Relaxed crystal structures

Zn2CoTa2O8 (C2/c), relaxed in r2SCAN+U:
{"group": "C2/c", "cell": {"a": 19.022, "b": 5.884, "c": 5.215, "beta": 90.1}, "sites": [["Zn", "8f", 0.2197, 0.1536, 0.2642], ["Co", "4e", 0, 0.143, 0.25], ["Ta", "8f", 0.1145, 0.3401, 0.7621], ["O", "8f", 0.0583, 0.1244, 0.9111], ["O", "8f", 0.0691, 0.3863, 0.4258], ["O", "8f", 0.1793, 0.398, 0.061], ["O", "8f", 0.1929, 0.1459, 0.6338]]}

CoPdO2 (R-3m), relaxed in r2SCAN+U:
{"group": "R-3m", "cell": {"a": 2.829, "c": 17.763}, "sites": [["Pd", "3a", 0, 0, 0], ["Co", "3b", 0, 0, 0.5], ["O", "6c", 0, 0, 0.1123]]}

CoPtO2 (R-3m), relaxed in r2SCAN+U:
{"group": "R-3m", "cell": {"a": 2.826, "c": 17.807}, "sites": [["Pt", "3a", 0, 0, 0], ["Co", "3b", 0, 0, 0.5], ["O", "6c", 0, 0, 0.1121]]}

CoPdO2 (P63/mmc), relaxed in r2SCAN+U:
{"group": "P6_3/mmc", "cell": {"a": 2.83, "c": 11.844}, "sites": [["Pd", "2c", "1/3", "2/3", 0.25], ["Co", "2a", 0, 0, 0], ["O", "4f", "1/3", "2/3", 0.0815]]}

CoPdO2 (C2/m), relaxed in r2SCAN+U:
{"group": "C2/m", "cell": {"a": 5.821, "b": 2.929, "c": 6.18, "beta": 124.48}, "sites": [["Pd", "2a", 0, 0, 0], ["Co", "2d", 0, 0.5, 0.5], ["O", "4i", 0.6724, 0, 0.2856]]}
